Relaxed structures from a DFT study of In on Sn's site next to interstitial H in SnO2 (P42/mnm)

They can include metastable forms, forms that only their symmetry keeps from distorting, and reference structures, such as a clean host or a free molecule. Many lattices were held, and may come from another functional. Learned potentials proposed many of the starting structures, and made any amorphous part.

A supercell with the defect (1 H, 1 In, 48 O and 23 Sn atoms), relaxed in r2SCAN:
73
Lattice="0 0 -9.602 -9.5191 0 3.2007 4.7596 9.5191 0" pbc="T T T"
H -0.151 1.912 -7.95
Sn -2.508 2.45 -7.998
O 0.846 3.724 -7.985
O -0.901 5.692 -7.997
Sn 2.366 7.133 -8.005
O 0.894 8.571 -7.997
O -0.791 1.166 -7.924
O -3.285 1.424 -6.411
O -8.003 1.477 -6.375
O -6.222 3.366 -6.406
O -1.516 3.35 -6.411
Sn -4.781 4.813 -6.388
Sn -0.01 4.762 -6.395
O -3.29 6.213 -6.396
O 1.473 6.19 -6.403
O -1.487 8.083 -6.401
O 3.26 8.13 -6.415
Sn -0.009 9.505 -6.404
O -5.638 0.94 -4.798
O -0.887 0.943 -4.819
Sn -7.068 2.393 -4.806
Sn -2.376 2.377 -4.806
O -3.86 3.815 -4.816
O 0.9 3.81 -4.81
O -5.667 5.711 -4.77
O -0.903 5.708 -4.8
Sn -2.376 7.142 -4.79
Sn 2.375 7.148 -4.804
O 0.899 8.57 -4.806
O -3.849 8.549 -4.726
Sn -0.01 0.01 -3.19
O -8.029 1.435 -3.209
O -3.295 1.446 -3.212
O -6.224 3.331 -3.192
O -1.486 3.338 -3.214
Sn -4.732 4.749 -3.197
Sn 0.005 4.755 -3.203
O -3.265 6.179 -3.189
O 1.473 6.194 -3.202
O -1.457 8.074 -3.189
O 3.269 8.087 -3.21
Sn 0.009 9.515 -3.197
Sn -4.695 9.456 -3.146
O -5.66 0.946 -1.598
O -0.913 0.964 -1.643
Sn -7.137 2.379 -1.597
Sn -2.364 2.368 -1.605
O -3.859 3.798 -1.587
O 0.894 3.804 -1.602
O -5.664 5.719 -1.622
O -0.899 5.682 -1.601
Sn -2.356 7.118 -1.592
Sn 2.369 7.149 -1.592
O -3.831 8.549 -1.56
O 0.907 8.584 -1.599
O -8.037 1.442 -0.004
O -3.275 1.423 0.016
O -6.243 3.338 0.001
O -1.494 3.317 0.022
Sn -0.006 4.741 0.001
Sn -4.789 4.79 -0.015
O -3.255 6.149 -0.011
O 1.467 6.156 0.008
O -1.426 8.044 -0.007
O 3.23 8.071 0.019
Sn -0.003 9.514 0.002
O -3.813 8.53 1.493
O -5.654 0.957 1.6
Sn -7.144 2.381 1.609
O -3.913 3.864 1.603
O -5.671 5.735 1.594
Sn -2.373 7.128 1.587
In -4.695 9.444 3.155

A supercell with the defect (1 H, 1 In, 48 O and 23 Sn atoms), relaxed in HSE06:
73
Lattice="0 0 -9.602 -9.5191 0 3.2007 4.7596 9.5191 0" pbc="T T T"
Sn -2.51 2.454 -7.997
O 0.852 3.737 -7.984
O -0.909 5.684 -7.998
Sn 2.365 7.132 -8.005
O 0.901 8.581 -7.995
O -0.794 1.162 -7.921
H -0.155 1.903 -7.942
O -3.291 1.436 -6.411
O -8.005 1.488 -6.376
O -1.512 3.342 -6.41
O -6.214 3.355 -6.406
Sn -4.781 4.812 -6.388
Sn -0.011 4.763 -6.395
O -3.296 6.222 -6.396
O 1.468 6.2 -6.402
O -1.482 8.074 -6.402
O 3.27 8.115 -6.413
Sn -0.009 9.505 -6.404
O -5.643 0.932 -4.799
O -0.892 0.933 -4.821
Sn -7.069 2.392 -4.807
Sn -2.375 2.377 -4.806
O -3.854 3.825 -4.813
O 0.905 3.82 -4.81
O -5.673 5.701 -4.772
O -0.908 5.7 -4.8
Sn -2.377 7.142 -4.79
Sn 2.375 7.148 -4.803
O 0.905 8.58 -4.805
O -3.843 8.56 -4.726
Sn -0.01 0.011 -3.191
O -8.034 1.443 -3.207
O -3.298 1.453 -3.212
O -6.22 3.321 -3.194
O -1.48 3.327 -3.214
Sn -4.733 4.749 -3.197
Sn 0.005 4.754 -3.203
O -3.272 6.19 -3.189
O 1.468 6.202 -3.201
O -1.453 8.067 -3.19
O 3.274 8.077 -3.21
Sn 0.009 9.515 -3.197
Sn -4.692 9.453 -3.143
O -5.664 0.938 -1.599
O -0.921 0.955 -1.648
Sn -7.137 2.379 -1.597
Sn -2.364 2.367 -1.606
O -3.854 3.808 -1.588
O 0.9 3.814 -1.601
O -5.67 5.708 -1.621
O -0.905 5.673 -1.602
Sn -2.355 7.118 -1.593
Sn 2.368 7.147 -1.592
O -3.824 8.558 -1.559
O 0.911 8.592 -1.599
O -3.282 1.434 0.018
O -8.041 1.453 -0.004
O -6.237 3.329 0.001
O -1.492 3.311 0.021
Sn -0.007 4.741 0.001
Sn -4.789 4.789 -0.015
O -3.262 6.161 -0.011
O 1.457 6.167 0.008
O -1.424 8.038 -0.008
O 3.233 8.058 0.018
Sn -0.004 9.514 0.001
O -3.807 8.541 1.491
O -5.659 0.947 1.599
Sn -7.144 2.382 1.609
O -3.906 3.873 1.602
O -5.678 5.723 1.594
Sn -2.375 7.129 1.586
In -4.695 9.445 3.154

A supercell with the defect (1 H, 1 In, 48 O and 23 Sn atoms), relaxed in PBEsol:
73
Lattice="0 0 -9.602 -9.5191 0 3.2007 4.7596 9.5191 0" pbc="T T T"
Sn -2.507 2.443 -7.998
O 0.796 3.665 -7.984
O -0.879 5.709 -7.998
Sn 2.369 7.133 -8.006
O 0.873 8.549 -7.998
O -0.757 1.203 -7.926
H -0.122 1.985 -7.937
O -3.261 1.4 -6.411
O -7.977 1.454 -6.377
O -6.248 3.388 -6.406
O -1.543 3.371 -6.409
Sn -4.78 4.812 -6.388
Sn -0.014 4.759 -6.394
O -3.269 6.193 -6.396
O 1.495 6.166 -6.407
O -1.506 8.098 -6.402
O 3.24 8.148 -6.415
Sn -0.008 9.502 -6.406
O -5.613 0.956 -4.799
O -0.867 0.96 -4.819
Sn -7.061 2.389 -4.807
Sn -2.376 2.375 -4.806
O -3.884 3.792 -4.816
O 0.879 3.791 -4.81
O -5.645 5.729 -4.77
O -0.884 5.727 -4.799
Sn -2.379 7.144 -4.79
Sn 2.376 7.145 -4.805
O 0.88 8.548 -4.807
O -3.877 8.532 -4.733
Sn -0.01 0.009 -3.189
O -8.003 1.415 -3.209
O -3.276 1.428 -3.211
O -6.247 3.352 -3.194
O -1.506 3.355 -3.214
Sn -4.73 4.747 -3.197
Sn 0.005 4.755 -3.203
O -3.246 6.163 -3.19
O 1.494 6.175 -3.201
O -1.477 8.091 -3.189
O 3.249 8.104 -3.21
Sn -4.696 9.462 -3.15
Sn 0.012 9.511 -3.196
O -5.639 0.962 -1.599
O -0.89 0.983 -1.639
Sn -7.137 2.377 -1.597
Sn -2.363 2.367 -1.606
O -3.878 3.78 -1.588
O 0.873 3.783 -1.602
O -5.643 5.735 -1.623
O -0.879 5.7 -1.601
Sn -2.358 7.119 -1.592
Sn 2.371 7.147 -1.591
O -3.852 8.532 -1.561
O 0.888 8.563 -1.598
O -8.016 1.422 -0.004
O -3.253 1.402 0.015
O -1.519 3.337 0.019
O -6.262 3.353 0.001
Sn -0.008 4.737 0.001
Sn -4.788 4.788 -0.015
O -3.234 6.13 -0.01
O 1.491 6.13 0.01
O -1.446 8.06 -0.006
O 3.212 8.092 0.019
Sn -0.003 9.514 0.001
O -3.84 8.512 1.502
O -5.629 0.976 1.6
Sn -7.143 2.379 1.608
O -3.935 3.841 1.602
O -5.649 5.752 1.594
Sn -2.377 7.129 1.587
In -4.7 9.457 3.161

A supercell with the defect (1 H, 1 In, 48 O and 23 Sn atoms), relaxed in RPBE:
73
Lattice="0 0 -9.602 -9.5191 0 3.2007 4.7596 9.5191 0" pbc="T T T"
Sn -2.511 2.436 -7.999
O 0.779 3.641 -7.983
O -0.841 5.747 -7.998
Sn 2.372 7.135 -8.005
O 0.832 8.504 -7.997
O -0.743 1.221 -7.926
H -0.118 1.997 -7.936
O -7.939 1.415 -6.375
O -3.223 1.358 -6.411
O -6.288 3.432 -6.407
O -1.576 3.407 -6.411
Sn -4.779 4.812 -6.388
Sn -0.011 4.759 -6.394
O -3.23 6.149 -6.395
O 1.532 6.127 -6.406
O -1.549 8.143 -6.403
O 3.203 8.19 -6.414
Sn -0.009 9.501 -6.406
O -5.572 0.997 -4.798
O -0.83 1 -4.82
Sn -7.055 2.394 -4.807
Sn -2.374 2.375 -4.807
O -3.921 3.748 -4.818
O 0.842 3.747 -4.81
O -5.604 5.771 -4.768
O -0.845 5.767 -4.8
Sn -2.377 7.144 -4.79
Sn 2.377 7.145 -4.806
O 0.839 8.505 -4.807
O -3.917 8.486 -4.731
Sn -0.011 0.009 -3.189
O -7.968 1.377 -3.212
O -3.236 1.388 -3.211
O -6.282 3.393 -3.191
O -1.544 3.398 -3.215
Sn -4.726 4.745 -3.197
Sn 0.007 4.755 -3.204
O -3.204 6.119 -3.191
O 1.534 6.134 -3.202
O -1.515 8.134 -3.189
O 3.207 8.149 -3.21
Sn -4.696 9.459 -3.15
Sn 0.015 9.51 -3.196
O -5.6 1.002 -1.599
O -0.845 1.029 -1.639
Sn -7.137 2.374 -1.597
Sn -2.359 2.369 -1.605
O -3.913 3.739 -1.586
O 0.837 3.742 -1.603
O -0.836 5.743 -1.6
O -5.604 5.777 -1.624
Sn -2.357 7.118 -1.592
Sn 2.373 7.147 -1.59
O -3.89 8.489 -1.56
O 0.85 8.519 -1.599
O -7.974 1.374 -0.003
O -3.21 1.357 0.014
O -6.3 3.393 0
O -1.547 3.372 0.021
Sn -0.003 4.738 0.001
Sn -4.789 4.789 -0.016
O -3.194 6.084 -0.01
O 1.532 6.092 0.01
O -1.485 8.101 -0.005
O 3.174 8.136 0.019
Sn -0.001 9.513 0.002
O -3.887 8.46 1.5
O -5.588 1.019 1.599
Sn -7.143 2.378 1.608
O -3.976 3.797 1.602
O -5.609 5.794 1.593
Sn -2.378 7.126 1.587
In -4.699 9.456 3.162
